Relaxed crystal structures

LaInAs2 (P3m1), relaxed in r2SCAN+rVV10:
{"group": "P3m1", "cell": {"a": 4.368, "c": 7.111}, "sites": [["La", "1a", 0, 0, 0], ["As", "1b", "1/3", "2/3", 0.2785], ["In", "1c", "2/3", "1/3", 0.4384], ["As", "1c", "2/3", "1/3", 0.7947]]}

NaInGe2 (C2221), relaxed in r2SCAN+rVV10:
{"group": "C222_1", "cell": {"a": 6.227, "b": 10.165, "c": 5.885}, "sites": [["Na", "4b", 0, 0.9013, 0.25], ["In", "4b", 0, 0.2318, 0.25], ["Ge", "8c", 0.3646, 0.1108, 0.0936]]}
